Relaxed structures from a DFT study of these cases:
- an O vacancy with added S near the interface of amorphous Al2O3 on amorphous In3GaZn2O8
- an O vacancy near the interface of amorphous Al2O3 on amorphous In3GaZn2O8

They can include metastable forms and reference structures, such as a clean host or a free molecule. Learned potentials proposed many of the starting structures, and made any amorphous part.

A periodic cell (Al52Ga10In30O157SZn20, charge +4), relaxed in r2SCAN:
270
Lattice="11 0 0 0 11 0 0 0 26.1985" pbc="T T T"
O 0.323 10.049 0.224
O 7.537 9.461 0.266
In 8.228 3.52 0.373
O 5.443 7.107 0.403
In 2.538 3.702 0.606
Zn 3.62 0.3 0.732
Zn 6.929 0.235 0.776
O 9.167 5.193 0.995
Ga 5.696 5.258 0.979
O 6.017 3.224 1.119
In 3.436 7.415 1.109
In 9.405 9.119 1.061
O 1.308 7.72 1.183
O 3.828 5.184 1.393
In 0.044 6.033 1.39
Zn 0.045 2.412 1.607
O 9.184 2.229 1.674
O 3.269 9.642 1.71
O 3.3 2.009 1.88
Zn 1.336 9.716 1.953
O 1.042 3.937 2.292
O 5.831 0.103 2.41
O 9.415 7.493 2.384
O 0.854 0.777 2.551
O 8.836 10.528 2.559
In 5.333 2.126 2.733
O 6.468 5.675 2.698
Zn 8.403 5.747 2.692
O 3.972 7.226 3.165
Ga 2.327 1.541 3.432
Zn 4.084 5.141 3.373
Ga 10.308 0.11 3.482
Zn 8.865 2.733 3.482
In 4.278 9.463 3.521
O 0.525 6.488 3.619
O 0.202 9.433 3.609
O 7.156 1.97 3.9
O 9.396 4.511 4.002
Ga 10.162 7.733 4.077
In 7.245 10.697 4.09
O 4.662 3.484 4.195
Zn 2.284 7.094 4.203
O 3.496 0.342 4.252
In 0.592 4.416 4.313
O 6.109 8.941 4.258
In 6.312 6.88 4.527
O 10.045 1.523 4.599
O 2.609 5.276 4.809
O 1.754 2.54 4.893
O 8.473 7.105 4.965
O 2.904 8.685 5.153
Zn 1.145 9.477 5.312
O 8.803 10.187 5.54
In 6.309 2.853 5.581
O 6.776 4.963 5.665
O 10.783 8.098 5.884
Zn 4.278 0.461 5.981
O 6.315 0.53 5.958
In 8.885 5.023 6.017
In 3.142 3.819 6.077
O 5.159 6.932 6.316
In 9.104 1.064 6.424
O 0.028 4.766 6.36
Zn 1.167 1.507 6.469
O 4.5 2.332 6.594
In 8.789 8.402 6.72
O 8.127 2.968 6.768
O 1.317 10.589 6.831
Zn 0.303 6.539 7.019
In 3.77 8.23 7.022
Zn 5.824 5.429 7.306
O 10.648 1.669 7.609
O 9.26 6.455 7.641
O 4.263 10.293 7.606
O 2.09 2.866 7.729
O 1.679 7.725 7.841
O 7.099 8.818 7.856
In 6.356 10.81 7.955
O 4.144 4.658 8.088
Ga 0.846 9.434 8.142
O 8.249 0.614 8.356
In 4.009 2.507 8.614
O 10.083 9.249 8.787
In 7.752 2.789 8.854
In 0.348 3.073 8.899
O 5.896 1.705 9.048
O 6.789 4.794 8.966
O 4.179 7.939 9.136
Zn 8.599 5.617 9.256
In 6.374 8.045 9.583
O 9.509 3.869 9.668
Zn 2.23 7.449 9.764
O 1.706 9.614 9.805
In 3.81 10.058 9.758
O 3.064 1.083 9.918
In 9.238 0.018 10.028
In 4.7 5.197 10.024
O 5.928 10.047 10.19
Ga 10.018 8.103 10.299
O 10.793 1.351 10.43
O 8.367 7.254 10.382
O 0.385 6.922 10.464
Zn 1.328 0.258 10.73
O 1.53 3.645 10.667
O 4.459 3.251 10.786
O 7.998 1.746 10.892
Zn 5.998 1.835 11.037
O 5.849 6.606 11.013
O 3.015 6.166 11.123
Ga 2.853 2.46 11.244
O 9.816 9.546 11.524
In 9.663 2.698 11.663
In 1.071 5.432 11.73
O 3.652 9.393 11.91
Zn 7.498 6.992 12.169
Zn 5.541 10.174 12.202
O 2.088 1.206 12.34
In 4.359 7.316 12.404
O 10.419 4.356 12.581
O 5.458 1.018 12.67
O 6.134 8.476 12.862
O 6.971 4.793 13.112
Ga 9.94 8.953 13.319
O 10.16 1.592 13.461
O 4.552 3.846 13.541
O 8.605 7.685 13.564
O 0.642 8.277 13.583
S 5.487 5.133 13.717
In 2.512 9.445 13.672
Ga 0.961 1.362 13.764
O 1.217 5.5 14.008
O 3.238 7.492 14.088
Ga 6.064 1.401 14.342
Al 0.01 4.18 14.252
O 7.594 2.474 14.512
Zn 2.951 4.176 14.548
O 1.296 2.975 14.601
Al 7.894 4.211 14.637
O 1.34 10.854 14.644
In 7.105 8.768 14.689
O 9.455 9.958 14.838
Al 0.898 7.06 14.88
O 6.548 10.72 15.02
O 9.571 4.306 15.218
In 9.194 1.134 15.31
O 7.451 5.638 15.611
O 3.19 9.418 15.729
O 10.314 7.311 15.755
O 5.688 7.684 15.937
O 5.287 1.624 16.033
O 3.991 5.827 16.047
Al 3.63 7.654 15.954
O 1.894 6.974 16.291
Al 9.909 9.017 16.311
O 3.023 3.59 16.429
Al 5.742 5.833 16.354
Al 8.85 6.494 16.36
Al 1.949 10.51 16.366
O 10.565 2.158 16.61
Al 1.349 2.686 16.708
O 8.224 8.252 16.695
Al 6.288 0.289 16.837
O 8.13 0.373 16.932
O 2.171 1.157 16.87
O 0.716 4.431 16.885
Al 2.387 5.328 16.864
O 0.384 9.737 16.983
Al 4.571 2.9 17.05
Al 9.932 3.798 17.212
O 5.796 4.176 17.159
O 8.226 3.054 17.547
O 5.59 9.807 17.487
Al 6.528 8.215 17.553
O 9.05 5.358 17.677
O 3.898 7.76 17.935
Al 7.351 4.543 18.032
O 6.64 6.382 17.969
O 2.642 10.261 18.218
Al 8.092 1.486 18.314
Al 4.141 9.413 18.417
O 4.1 2.157 18.542
O 6.407 1.091 18.608
O 2.56 5.369 18.595
O 1.45 2.65 18.717
Al 0.901 9.634 18.743
Al 2.559 1.142 18.78
O 10.267 3.566 19.098
Al 2.826 7.013 19.152
Al 1.156 4.422 19.253
O 1.411 8.035 19.294
O 6.815 8.47 19.287
O 10.206 9.14 19.291
O 0.827 0.296 19.512
O 9.32 0.997 19.462
Al 10.898 1.928 19.515
O 0.101 5.809 19.531
Al 7.231 6.768 19.737
O 7.544 4.713 19.812
Al 5.121 1.569 19.905
Al 9.467 5.075 19.906
Al 10.678 7.484 19.975
O 8.941 6.839 20.053
O 4.52 9.399 20.155
Al 9.439 10.384 20.252
O 3.399 0.832 20.433
Al 6.301 9.703 20.495
O 3.534 6.747 20.745
O 6.013 6.328 20.939
O 5.931 2.845 20.951
O 1.861 4.281 20.964
O 7.968 10.037 21.033
O 5.843 0.39 21.128
O 0.427 1.959 21.241
Al 6.202 4.583 21.3
Al 0.89 0.243 21.458
O 1.926 9.812 21.483
Al 3.652 10.32 21.459
O 9.85 4.646 21.606
O 0.087 7.468 21.701
O 10.335 10.491 21.745
Al 2.936 5.447 21.751
Al 4.921 7.453 21.818
Al 1.34 3.085 22.146
O 6.166 8.752 22.078
Al 6.581 1.661 22.226
O 4.372 4.541 22.287
Al 1.642 8.173 22.418
Al 0.072 5.774 22.538
O 3.54 8.461 22.62
O 8.208 2.302 22.674
Al 7.609 9.562 22.693
O 7.194 4.827 22.822
O 1.856 6.325 22.834
O 2.726 2.378 23.01
Al 8.846 4.112 22.978
O 4.032 10.962 23.172
O 0.994 0.43 23.388
O 0.616 4.065 23.359
Al 10.446 10.024 23.432
O 7.066 0.082 23.524
Al 4.146 3.287 23.487
O 9.003 8.897 23.523
O 5.583 2.262 23.647
O 5.074 6.722 23.59
Al 2.647 0.801 23.825
O 9.754 5.853 23.772
O 0.737 8.846 23.894
Al 6.49 5.804 24.132
Al 4.084 8.062 24.244
Al 8.56 1.519 24.251
Al 5.428 10.898 24.292
Al 9.209 7.354 24.437
O 9.843 0.335 24.591
O 9.346 3.336 24.622
O 7.485 7.131 24.808
O 5.34 9.194 24.843
Al 0.063 3.831 24.985
O 3.993 3.347 25.267
Al 0.54 0.584 25.366
O 2.768 7.987 25.361
O 2.358 0.492 25.497
O 6.438 4.63 25.465
O 7.443 1.793 25.626
Al 5.679 2.59 25.557
Al 0.979 8.392 25.638
O 5.183 0.779 25.828
O 10.24 7.718 25.818
Al 6.504 8.244 25.801
O 0.543 2.319 25.864
O 0.98 4.951 25.991

A periodic cell (Al52Ga10In30O157SZn20, charge +4), relaxed in r2SCAN:
270
Lattice="11 0 0 0 11 0 0 0 26.1985" pbc="T T T"
O 0.366 10.126 0.213
In 8.277 3.509 0.306
O 7.537 9.45 0.275
In 2.548 3.756 0.607
O 5.57 7.109 0.606
Zn 6.866 0.187 0.828
Zn 3.56 0.371 0.774
Ga 5.734 5.229 1.046
O 9.267 5.158 1.019
In 3.503 7.454 1.108
In 9.41 9.17 1.106
O 5.978 3.183 1.158
O 1.36 7.777 1.202
O 3.856 5.209 1.426
In 0.112 6.086 1.427
Zn 0.062 2.487 1.579
O 9.191 2.303 1.728
O 3.288 9.697 1.731
O 3.3 2.068 1.924
Zn 1.35 9.75 1.954
O 1.044 4.008 2.296
O 9.42 7.522 2.427
O 5.831 0.112 2.485
O 0.853 0.849 2.547
O 8.848 10.6 2.572
Zn 8.452 5.753 2.677
In 5.327 2.142 2.802
O 6.527 5.615 2.772
O 3.99 7.271 3.181
Zn 4.102 5.182 3.4
Ga 10.339 0.163 3.488
Ga 2.326 1.578 3.459
Zn 8.862 2.779 3.534
In 4.306 9.503 3.546
O 0.56 6.553 3.641
O 0.223 9.488 3.625
O 7.17 2 3.944
O 9.422 4.546 4.021
Ga 10.179 7.773 4.123
In 7.263 10.72 4.144
O 4.691 3.535 4.245
Zn 2.325 7.15 4.246
O 3.498 0.383 4.281
In 0.627 4.473 4.32
O 6.14 8.95 4.282
In 6.377 6.899 4.538
O 10.057 1.554 4.623
O 2.641 5.322 4.824
O 1.763 2.595 4.904
O 8.514 7.151 5.032
O 2.962 8.728 5.207
Zn 1.198 9.513 5.326
In 6.326 2.879 5.639
O 8.808 10.198 5.589
O 6.823 5.005 5.711
O 10.833 8.156 5.913
Zn 4.267 0.504 6.029
O 6.303 0.535 5.964
In 8.94 5.065 6.044
In 3.165 3.87 6.104
O 0.081 4.847 6.337
O 5.184 6.962 6.322
In 9.159 1.077 6.455
Zn 1.189 1.592 6.5
O 4.501 2.377 6.629
O 8.178 2.988 6.761
In 8.834 8.439 6.814
O 1.327 10.665 6.823
Zn 0.383 6.602 7.032
In 3.861 8.283 7.107
Zn 5.854 5.49 7.322
O 4.282 10.322 7.639
O 10.688 1.719 7.653
O 2.098 2.913 7.736
O 9.357 6.494 7.662
O 1.786 7.799 7.863
In 6.407 10.79 7.949
O 7.166 8.798 8.038
O 4.179 4.738 8.103
Ga 0.94 9.511 8.169
O 8.312 0.603 8.348
In 4 2.577 8.673
In 7.773 2.794 8.846
O 10.175 9.278 8.794
O 5.927 1.731 8.907
O 6.839 4.822 8.917
In 0.394 3.036 9.054
Zn 8.642 5.635 9.223
O 4.307 8.055 9.309
O 9.498 3.89 9.679
Zn 2.349 7.528 9.783
O 1.782 9.723 9.83
In 3.899 10.16 9.844
In 6.573 8.243 9.945
O 3.175 1.158 10.036
In 4.861 5.205 10.044
In 9.333 0.09 10.053
O 5.998 10.288 10.219
Ga 10.134 8.126 10.296
O 8.514 7.23 10.413
O 10.811 1.462 10.504
O 1.826 3.699 10.505
O 0.532 6.979 10.475
Zn 1.389 0.409 10.725
O 4.617 3.254 10.729
O 7.999 1.665 10.835
Zn 6.042 1.422 10.856
O 3.163 6.23 11.142
O 6.027 6.531 11.108
Ga 3.017 2.562 11.463
O 9.881 9.557 11.519
In 1.243 5.385 11.601
In 9.354 2.908 11.757
O 3.688 9.527 12.023
Zn 7.866 6.377 12.114
In 4.5 7.516 12.226
O 2.05 1.27 12.375
O 10.809 4.158 12.449
O 5.321 1.205 12.63
O 7.934 4.491 12.572
O 6.251 8.594 12.634
Zn 5.489 10.337 12.791
O 3.459 3.781 13.108
S 5.071 4.129 13.196
Ga 9.908 8.948 13.286
O 9.988 1.553 13.411
O 8.685 7.544 13.487
O 0.622 8.289 13.646
In 2.404 9.453 13.624
Ga 0.818 1.415 13.705
O 1.202 5.615 13.979
O 3.455 7.393 13.998
Ga 5.881 2.052 14.14
Al 0.082 4.241 14.171
Zn 3.182 5.437 14.218
Al 7.986 4.282 14.301
In 7.124 8.531 14.548
O 7.601 2.578 14.571
O 1.236 10.88 14.595
O 1.04 2.912 14.741
O 6.359 10.489 14.65
O 9.376 9.901 14.819
Al 0.781 7.071 14.931
O 9.585 4.712 14.966
In 9.089 1.097 15.268
O 7.253 5.6 15.292
O 3.05 9.347 15.642
O 5.212 1.613 15.839
O 10.278 7.263 15.821
Al 3.67 7.65 15.944
O 5.636 7.655 15.907
O 4.032 5.76 15.973
Al 8.898 6.152 16.025
O 1.938 6.857 16.203
Al 6.099 0.085 16.277
Al 9.796 8.94 16.298
Al 1.825 10.491 16.294
O 2.943 3.527 16.433
Al 5.767 5.808 16.379
O 10.374 2.127 16.642
Al 1.252 2.665 16.566
O 8.137 8.209 16.57
O 7.796 0.375 16.794
Al 2.356 5.173 16.812
O 2.03 1.118 16.868
O 0.283 9.701 16.949
Al 4.491 2.861 16.952
O 0.608 4.35 17.067
O 5.75 4.129 17.152
O 5.492 9.82 17.345
Al 9.8 3.609 17.464
O 8.854 5.152 17.48
Al 6.541 8.234 17.473
O 8.056 2.858 17.857
O 6.589 6.377 17.945
O 3.846 7.769 17.868
Al 7.258 4.419 18.108
O 2.595 10.225 18.175
Al 7.904 1.205 18.377
O 4.214 1.96 18.419
Al 4.115 9.419 18.384
O 2.518 5.334 18.535
Al 2.521 1.108 18.715
Al 0.823 9.615 18.695
O 1.405 2.577 18.781
Al 2.714 6.995 19.001
O 6.46 0.565 19.178
Al 1.093 4.373 19.165
O 1.309 7.997 19.183
O 6.828 8.542 19.213
O 10.184 3.502 19.251
O 10.136 9.094 19.286
O 9.332 0.866 19.369
O 0.006 5.748 19.527
O 0.812 0.214 19.556
Al 10.88 1.845 19.564
Al 7.191 6.805 19.692
O 7.491 4.746 19.862
Al 10.641 7.448 19.94
Al 5.056 1.52 19.954
Al 9.399 5.044 20.061
O 8.899 6.822 20.071
O 4.533 9.363 20.154
Al 6.377 9.971 20.323
Al 9.462 10.347 20.293
O 3.347 0.865 20.392
O 3.434 6.802 20.579
O 5.89 2.835 20.929
O 1.828 4.299 20.914
O 5.913 6.391 20.862
O 7.962 10.204 21.106
O 0.428 1.905 21.288
Al 6.09 4.641 21.312
Al 4.821 7.758 21.341
O 5.55 0.357 21.412
Al 0.946 0.194 21.487
Al 3.78 10.477 21.514
Al 2.944 5.487 21.636
O 2.065 9.826 21.556
O 0.147 7.425 21.657
O 9.761 4.668 21.756
O 10.412 10.391 21.753
O 6.176 8.767 21.961
Al 1.376 3.081 22.116
O 4.35 4.558 22.194
Al 6.429 1.698 22.266
Al 1.712 8.18 22.428
Al 0.135 5.747 22.596
O 3.627 8.306 22.608
O 8.121 2.146 22.697
Al 7.568 9.503 22.681
O 7.147 4.782 22.812
O 1.907 6.329 22.785
Al 8.699 3.872 22.928
O 2.775 2.385 22.982
O 0.696 4.07 23.341
O 3.953 10.898 23.335
O 0.991 0.421 23.452
Al 4.128 3.39 23.516
O 9.003 8.857 23.492
Al 10.462 9.989 23.458
O 7.027 10.979 23.647
O 5.569 2.36 23.687
Al 2.628 0.867 23.903
O 0.751 8.804 23.89
O 10.121 5.951 24.017
O 5.018 6.42 24.026
Al 8.347 1.22 24.245
Al 6.555 5.723 24.223
Al 4.131 7.87 24.229
Al 5.373 10.746 24.388
Al 9.295 7.376 24.501
O 9.794 0.282 24.585
O 9.276 3.494 24.573
O 7.578 7.062 24.845
O 5.373 9.046 24.84
Al 10.967 4.083 24.93
O 3.998 3.388 25.293
Al 0.472 0.699 25.367
O 2.805 8.021 25.363
O 2.296 0.755 25.588
Al 5.661 2.573 25.602
O 6.563 4.565 25.565
O 7.431 1.742 25.671
Al 1.02 8.44 25.66
O 0.349 2.446 25.829
Al 6.555 8.162 25.831
O 5.156 0.739 25.852
O 10.256 7.828 25.901
O 1.039 5.027 26.001

A periodic cell (Al52Ga10In30O157SZn20, charge +3, net moment 1 μB), relaxed in r2SCAN:
270
Lattice="11 0 0 0 11 0 0 0 26.1985" pbc="T T T"
O 0.319 10.054 0.221
O 7.53 9.47 0.267
In 8.217 3.529 0.381
O 5.426 7.118 0.4
In 2.532 3.713 0.615
Zn 3.612 0.31 0.737
Zn 6.928 0.25 0.774
O 9.165 5.201 0.992
Ga 5.689 5.271 0.986
O 6.006 3.233 1.117
In 3.421 7.425 1.117
In 9.396 9.113 1.074
O 1.292 7.722 1.181
O 3.822 5.194 1.4
In 0.051 6.019 1.413
Zn 0.042 2.407 1.617
O 9.178 2.237 1.669
O 3.266 9.652 1.715
O 3.296 2.019 1.877
Zn 1.332 9.719 1.956
O 1.025 3.954 2.284
O 5.837 0.117 2.4
O 9.427 7.487 2.393
O 0.857 0.774 2.551
O 8.846 10.531 2.556
In 5.334 2.133 2.74
O 6.476 5.691 2.691
Zn 8.413 5.741 2.704
O 3.959 7.238 3.163
Ga 2.333 1.539 3.433
Zn 4.093 5.157 3.386
Ga 10.314 0.096 3.501
Zn 8.874 2.741 3.485
In 4.277 9.464 3.532
O 0.542 6.487 3.624
O 0.216 9.429 3.617
O 7.162 1.984 3.889
O 9.414 4.517 4.008
Ga 10.176 7.726 4.089
In 7.256 10.704 4.088
O 3.521 0.356 4.249
O 4.68 3.499 4.191
Zn 2.296 7.098 4.241
O 6.129 8.939 4.217
In 0.615 4.414 4.329
In 6.346 6.89 4.536
O 10.049 1.529 4.584
O 2.626 5.275 4.817
O 1.771 2.553 4.875
O 8.496 7.115 4.975
O 2.919 8.698 5.171
Zn 1.151 9.47 5.336
O 8.841 10.181 5.522
In 6.328 2.867 5.583
O 6.804 4.98 5.656
O 6.344 0.522 5.934
O 10.808 8.085 5.888
Zn 4.301 0.498 5.987
In 8.91 5.019 6.037
In 3.173 3.834 6.109
O 5.159 6.94 6.29
In 9.127 1.061 6.421
O 0.057 4.78 6.368
Zn 1.198 1.511 6.463
O 4.545 2.351 6.609
In 8.83 8.406 6.742
O 8.14 2.967 6.752
O 1.276 10.596 6.842
In 3.809 8.258 7.045
Zn 0.331 6.545 7.052
Zn 5.836 5.446 7.295
O 10.658 1.759 7.551
O 4.284 10.328 7.594
O 2.134 2.82 7.688
O 9.29 6.453 7.65
O 7.124 8.82 7.848
O 1.701 7.743 7.867
In 6.389 10.818 7.939
O 4.159 4.675 8.066
Ga 0.871 9.454 8.187
O 8.306 0.58 8.348
In 4.011 2.511 8.658
In 7.779 2.78 8.845
O 10.124 9.204 8.847
In 0.379 3.098 8.883
O 6.815 4.819 8.939
O 5.941 1.69 8.983
O 4.257 8.01 9.126
Zn 8.627 5.617 9.279
In 6.442 8.085 9.613
O 9.492 3.854 9.655
Zn 2.235 7.478 9.787
O 1.746 9.67 9.818
In 3.855 10.097 9.774
O 3.19 1.117 10.03
In 4.768 5.213 10.009
In 9.256 10.974 10.053
O 5.992 10.085 10.217
O 10.795 1.337 10.385
O 8.436 7.245 10.41
Ga 10.113 8.056 10.383
O 1.619 3.677 10.461
O 0.481 6.896 10.626
Zn 1.428 0.394 10.696
O 4.601 3.249 10.709
O 8.01 1.701 10.887
Zn 6.012 1.777 10.983
O 3.132 6.259 11.027
O 5.925 6.635 11.015
Ga 2.923 2.676 11.448
In 9.679 2.664 11.64
O 9.816 9.517 11.576
In 1.342 5.308 11.834
O 3.684 9.414 11.923
Zn 7.577 6.969 12.198
Zn 5.551 10.193 12.223
O 2.045 1.274 12.342
In 4.415 7.334 12.366
O 10.538 4.245 12.556
O 5.463 1.051 12.68
O 2.982 4.053 12.729
O 6.181 8.492 12.863
O 7.222 4.897 13.048
S 5.596 4.632 13.151
O 10.095 1.48 13.438
Ga 9.934 8.97 13.371
O 8.623 7.668 13.647
Ga 0.912 1.369 13.746
O 0.629 8.326 13.711
In 2.506 9.438 13.666
O 1.053 5.565 14.127
O 3.339 7.517 14.056
Ga 6.081 1.395 14.348
Al 10.956 4.207 14.263
O 7.596 2.472 14.535
Zn 2.923 3.982 14.522
O 1.35 10.874 14.641
Al 7.863 4.204 14.657
In 7.086 8.767 14.709
O 1.091 2.915 14.765
O 9.406 9.949 14.896
Al 0.791 7.075 14.975
O 6.5 10.716 15.046
In 9.193 1.117 15.326
O 9.521 4.366 15.254
O 7.299 5.604 15.604
O 3.17 9.415 15.739
O 10.258 7.314 15.877
Al 3.643 7.655 15.907
O 5.279 1.662 16.033
O 4.013 5.815 15.995
O 5.661 7.708 15.982
Al 8.759 6.473 16.343
O 1.915 6.989 16.292
O 3.005 3.582 16.374
Al 9.852 9.02 16.379
Al 1.92 10.512 16.351
Al 5.691 5.871 16.487
O 10.471 2.144 16.715
Al 1.258 2.665 16.693
O 8.159 8.249 16.717
Al 6.253 0.305 16.848
Al 2.392 5.329 16.815
O 8.092 0.372 16.948
O 2.12 1.157 16.89
O 0.694 4.421 17.009
O 0.355 9.747 16.991
Al 4.541 2.909 17.068
Al 9.87 3.802 17.256
O 5.725 4.202 17.274
O 5.555 9.836 17.52
O 8.16 3.058 17.578
Al 6.49 8.249 17.581
O 8.968 5.359 17.68
O 3.906 7.755 17.949
O 6.61 6.405 18.019
Al 7.304 4.533 18.091
O 2.612 10.263 18.23
Al 8.062 1.483 18.326
Al 4.106 9.414 18.428
O 4.055 2.153 18.545
O 6.371 1.107 18.621
O 2.571 5.367 18.558
O 1.409 2.637 18.739
Al 0.88 9.638 18.741
Al 2.515 1.142 18.783
O 10.207 3.569 19.124
Al 2.807 7.008 19.134
Al 1.123 4.434 19.166
O 1.39 8.035 19.284
O 6.805 8.496 19.31
O 10.175 9.138 19.283
O 0.79 0.291 19.526
O 9.285 0.995 19.48
Al 10.861 1.934 19.523
O 0.069 5.815 19.506
Al 7.215 6.795 19.765
Al 5.084 1.579 19.911
O 7.522 4.724 19.858
Al 9.446 5.082 19.932
Al 10.663 7.484 19.968
O 8.923 6.847 20.077
O 4.498 9.406 20.169
Al 9.419 10.383 20.259
O 3.365 0.837 20.443
Al 6.276 9.725 20.51
O 3.505 6.76 20.738
O 1.826 4.3 20.932
O 5.899 2.858 20.955
O 5.988 6.345 20.952
O 7.946 10.055 21.048
O 5.815 0.406 21.136
O 0.394 1.959 21.253
Al 6.175 4.597 21.311
Al 0.869 0.245 21.459
O 1.903 9.811 21.485
Al 3.625 10.327 21.466
O 9.837 4.656 21.622
Al 2.905 5.452 21.73
O 0.076 7.466 21.694
Al 4.891 7.468 21.82
O 10.319 10.484 21.75
Al 1.319 3.104 22.122
O 6.144 8.766 22.089
Al 6.557 1.677 22.229
O 4.344 4.555 22.281
Al 1.625 8.175 22.418
Al 0.061 5.78 22.545
O 3.519 8.47 22.628
O 8.186 2.316 22.677
Al 7.588 9.573 22.704
O 7.173 4.84 22.83
O 1.843 6.329 22.835
O 2.703 2.392 22.999
Al 8.826 4.127 22.988
O 4.011 10.973 23.176
O 0.98 0.426 23.393
O 0.609 4.073 23.356
Al 10.432 10.029 23.439
O 7.043 0.095 23.529
Al 4.121 3.303 23.485
O 8.984 8.906 23.527
O 5.561 2.283 23.646
O 5.054 6.732 23.595
Al 2.628 0.819 23.825
O 9.739 5.866 23.777
O 0.718 8.842 23.894
Al 6.47 5.819 24.14
Al 8.55 1.535 24.253
Al 4.068 8.07 24.252
Al 5.407 10.908 24.296
Al 9.192 7.364 24.444
O 9.827 0.344 24.592
O 9.337 3.346 24.621
O 7.468 7.144 24.812
O 5.323 9.205 24.848
Al 0.057 3.835 24.985
O 3.974 3.361 25.264
Al 0.529 0.589 25.371
O 2.753 7.997 25.366
O 2.349 0.51 25.498
O 6.424 4.643 25.467
O 7.43 1.807 25.623
Al 5.663 2.606 25.557
Al 0.962 8.395 25.642
O 5.169 0.794 25.825
O 10.221 7.733 25.819
Al 6.489 8.258 25.808
O 0.526 2.323 25.865
O 0.976 4.958 25.986
